Relaxed point defects in Cu2GaAlS4 (I-4)

Each is one defect in a periodic cell, named by the atoms that it adds and removes. Nearby atoms may have rearranged, and its site needn't be the most stable one. Unless it was free, the lattice is the bulk crystal's, which may come from another functional.

One interstitial P atom (Al6Cu12Ga6PS24, charge -3), loosely relaxed in r2SCAN:
49
Lattice="2.6538 -7.9615 -5.2451 2.6538 7.9615 -5.2451 7.9615 -2.6538 5.2451" pbc="T T T"
Cu 5.313 -0.102 -10.382
Cu 5.316 -2.709 -7.877
Al 7.96 -0.002 -7.867
S 4.032 1.293 -6.731
S 3.935 -4.046 -6.61
S 6.665 -1.344 -6.585
Cu 2.884 2.913 -5.648
Cu 8.042 -2.711 -5.266
Ga 5.316 0.028 -5.321
Cu 7.806 2.686 -5.289
Ga 5.254 -5.268 -5.25
Ga 5.456 5.198 -5.047
S 3.963 -1.319 -4.08
S 6.573 1.347 -3.962
S 3.996 -6.623 -3.894
S 11.856 -4.106 -3.938
S 6.538 -3.889 -3.946
S 9.32 -1.299 -3.944
S 4.06 3.88 -3.868
S 8.993 -6.554 -3.578
Cu 2.55 -5.146 -2.759
Al 10.607 -2.7 -2.712
Al 5.212 -2.559 -2.696
Cu 8.105 0.214 -2.642
Cu 7.728 -5.11 -2.462
Al 5.355 2.624 -2.546
Cu 8.022 5.183 -2.49
Cu 3.022 -0.247 -2.326
S 9.613 1.765 -1.783
S 6.461 -1.158 -1.522
S 3.943 -3.928 -1.423
S 6.502 -6.653 -1.251
S 9.182 -3.742 -1.348
S 9.293 -9.286 -1.198
S 4.033 1.391 -1.214
S 6.711 3.78 -1.208
S 1.523 -1.437 -0.987
Cu 10.588 -5.199 -0.253
Ga 7.977 -7.87 0.02
Ga 7.955 -2.189 -0.016
Cu 5.323 0.029 0.135
Ga 8.032 2.107 0.063
P 8.85 -0.047 0.479
S 6.441 -3.817 1.009
S 9.289 -6.397 1.176
S 4.043 -1.346 1.48
S 8.966 -2.476 2.045
Al 8.135 -4.641 2.345
Al 7.895 -0.121 2.536

One interstitial P atom (Al6Cu12Ga6PS24, charge -1), loosely relaxed in r2SCAN:
49
Lattice="2.6538 -7.9615 -5.2451 2.6538 7.9615 -5.2451 7.9615 -2.6538 5.2451" pbc="T T T"
Cu 5.181 -2.606 -7.91
Al 7.942 -0.019 -7.896
S 3.807 1.345 -6.742
S 3.925 -3.981 -6.572
S 6.578 -1.298 -6.647
Ga 5.251 0.142 -5.437
Cu 7.873 -2.649 -5.338
Ga 5.243 -5.276 -5.224
Cu 2.687 -2.613 -5.22
Cu 2.72 2.584 -5.155
Ga 5.287 5.249 -5.215
P 6.43 1.835 -4.545
S 11.857 -3.95 -3.986
S 9.255 -1.352 -4.047
S 4.03 -1.243 -4.006
S 3.964 -6.636 -3.9
S 6.586 -3.918 -3.94
S 3.907 4.036 -3.853
S 6.576 0.708 -2.779
Cu 7.995 -5.266 -2.723
Al 10.507 -2.66 -2.727
Al 5.353 -2.5 -2.665
Al 5.298 2.616 -2.668
Cu 2.637 -5.254 -2.617
Cu 2.735 -0.002 -2.573
Al 10.674 2.623 -2.581
Cu 8.45 -0.364 -2.238
S 6.714 -6.681 -1.457
S 9.313 -4.005 -1.353
S 4.012 -3.847 -1.43
S 6.591 3.985 -1.36
S 9.322 -9.267 -1.347
S 1.359 -1.345 -1.313
S 3.935 1.406 -1.237
S 9.457 1.374 -1.197
S 6.692 -1.532 -1.108
Cu 5.536 -5.2 -0.204
Ga 7.929 2.654 -0.088
Ga 7.973 -7.952 -0.041
Cu 0.014 -0.011 -0.007
Cu 5.288 -0.035 0.006
Ga 8.056 -2.796 0.122
S 9.272 -6.607 1.28
S 3.951 -1.343 1.319
S 6.673 1.301 1.267
S 6.683 -4.061 1.389
S 9.315 -1.354 1.376
Cu 5.318 -2.657 2.624
Al 7.974 0.004 2.591

One interstitial P atom (Al6Cu12Ga6PS24, charge +1), loosely relaxed in r2SCAN:
49
Lattice="2.6538 -7.9615 -5.2451 2.6538 7.9615 -5.2451 7.9615 -2.6538 5.2451" pbc="T T T"
S 5.388 -1.07 -9.198
Al 7.885 -0.041 -7.858
Cu 5.284 2.646 -7.887
Cu 5.196 -2.755 -7.769
S 4.006 1.269 -6.554
S 3.897 -4.052 -6.525
S 6.695 -1.408 -6.447
Ga 5.429 -5.227 -5.252
Cu 7.927 2.583 -5.26
Ga 5.235 5.225 -5.256
Cu 8.029 -2.721 -5.177
Ga 5.305 -0.072 -5.216
Ga 10.584 -0.058 -5.236
S 4.097 -6.491 -3.947
S 6.648 -3.946 -3.855
S 3.966 -1.369 -3.923
S 9.284 -1.361 -3.879
S 6.622 1.263 -3.919
S 3.96 3.856 -3.908
P 11.465 -4.26 -3.67
Cu 2.646 0.063 -2.676
Al 10.546 2.592 -2.679
Cu 7.937 -5.358 -2.575
Al 5.253 -2.679 -2.594
Cu 7.911 -0.064 -2.582
Al 5.307 2.569 -2.649
Cu 7.859 5.262 -2.592
Al 10.433 -2.596 -2.404
S 1.408 -1.451 -1.534
S 9.257 -9.33 -1.342
S 6.585 -6.728 -1.318
S 3.961 -4.018 -1.311
S 6.549 -1.371 -1.288
S 3.971 1.323 -1.329
S 9.309 1.251 -1.339
S 6.579 3.867 -1.312
S 9.161 -3.991 -1.198
Cu 0.498 0.324 -0.457
Ga 7.836 2.424 -0.081
Cu 10.571 -5.335 0.028
Cu 5.165 -0.103 0.012
Cu 10.611 -0.093 -0.005
Ga 7.817 -2.688 0.08
S 9.225 -6.679 1.304
S 3.843 -1.396 1.339
S 9.191 -1.325 1.308
S 6.503 1.203 1.326
S 6.531 -4.046 1.361
Al 7.881 -0.031 2.6

One interstitial P atom (Al6Cu12Ga6PS24, charge -2, atomic moments summing to 0.7 μB), loosely relaxed in r2SCAN:
49
Lattice="2.6538 -7.9615 -5.2451 2.6538 7.9615 -5.2451 7.9615 -2.6538 5.2451" pbc="T T T"
Cu 5.182 -2.589 -7.925
S 6.58 -1.282 -6.666
S 3.827 1.315 -6.749
S 3.918 -3.983 -6.605
Ga 5.275 0.148 -5.425
Cu 7.84 -2.643 -5.333
Ga 10.631 -0.034 -5.261
Ga 5.2 -5.277 -5.228
Cu 2.745 -2.582 -5.21
Cu 2.739 2.591 -5.202
Ga 5.292 5.259 -5.22
P 6.456 1.82 -4.495
S 6.557 -3.933 -3.956
S 11.839 -3.935 -3.987
S 4.083 -1.231 -3.976
S 3.905 -6.633 -3.932
S 9.122 -1.439 -3.912
S 3.906 4.039 -3.864
Cu 8.012 -5.267 -2.76
Al 5.269 -7.934 -2.681
Al 10.462 -2.682 -2.704
S 6.592 0.759 -2.693
Al 5.293 2.641 -2.654
Cu 2.634 -5.252 -2.607
Al 5.357 -2.54 -2.642
Cu 2.74 -0.008 -2.575
Cu 8.426 -0.384 -2.116
S 9.392 -9.332 -1.484
S 6.673 -6.643 -1.544
S 4.015 -3.868 -1.401
S 6.577 4.021 -1.357
S 9.314 -4.052 -1.329
S 1.372 -1.314 -1.283
S 3.917 1.426 -1.238
S 9.481 1.412 -1.203
S 6.647 -1.556 -1.061
Cu 5.538 -5.237 -0.219
Ga 7.931 2.675 -0.111
Cu 5.257 -0.013 0.016
Ga 8.062 -2.82 0.121
S 6.695 1.301 1.238
S 9.363 -6.51 1.344
S 9.366 -1.366 1.32
S 3.931 -1.332 1.32
S 6.692 -4.096 1.374
Al 8 -0.034 2.541
Cu 5.311 -2.681 2.576
Al 8.075 -5.31 2.665
Cu 7.938 -2.655 5.213

One interstitial P atom (Al6Cu12Ga6PS24, atomic moments summing to 0.7 μB), relaxed in r2SCAN:
49
Lattice="2.6538 -7.9615 -5.2451 2.6538 7.9615 -5.2451 7.9615 -2.6538 5.2451" pbc="T T T"
Cu 5.207 -2.651 -7.922
S 6.602 -1.338 -6.672
S 3.826 1.332 -6.734
S 3.934 -3.989 -6.577
Ga 5.264 0.08 -5.483
Cu 7.88 -2.635 -5.301
Ga 5.24 -5.279 -5.22
Cu 2.704 -2.612 -5.225
Cu 2.694 2.583 -5.187
Ga 5.296 5.277 -5.236
P 6.427 1.803 -4.542
S 11.884 -3.963 -3.978
S 9.266 -1.349 -4.011
S 4.051 -1.242 -4.002
S 3.964 -6.644 -3.907
S 6.6 -3.943 -3.937
S 3.943 4 -3.893
S 6.564 0.768 -2.776
Al 5.29 -7.991 -2.672
Cu 7.97 -5.294 -2.679
Al 10.531 -2.688 -2.718
Al 5.356 -2.534 -2.685
Cu 2.632 -5.266 -2.635
Cu 2.733 -0.003 -2.593
Al 5.296 2.685 -2.59
Cu 8.419 -0.344 -2.212
S 6.664 -6.688 -1.41
S 3.998 -3.854 -1.444
S 9.313 -9.266 -1.34
S 9.31 -4.009 -1.344
S 1.357 -1.332 -1.322
S 6.611 4.024 -1.328
S 3.931 1.408 -1.25
S 9.435 1.391 -1.207
S 6.685 -1.516 -1.137
Cu 5.511 -5.158 -0.218
Ga 7.922 2.666 -0.052
Ga 7.979 -7.954 -0.025
Cu 0.011 -0.009 -0.012
Cu 5.288 -0.029 -0.019
Ga 8.051 -2.786 0.114
S 9.275 -6.598 1.279
S 3.964 -1.338 1.304
S 6.653 1.303 1.279
S 6.672 -4.046 1.393
S 9.303 -1.351 1.37
Cu 5.319 -2.64 2.62
Al 7.963 0.002 2.598
Al 8.026 -5.327 2.656
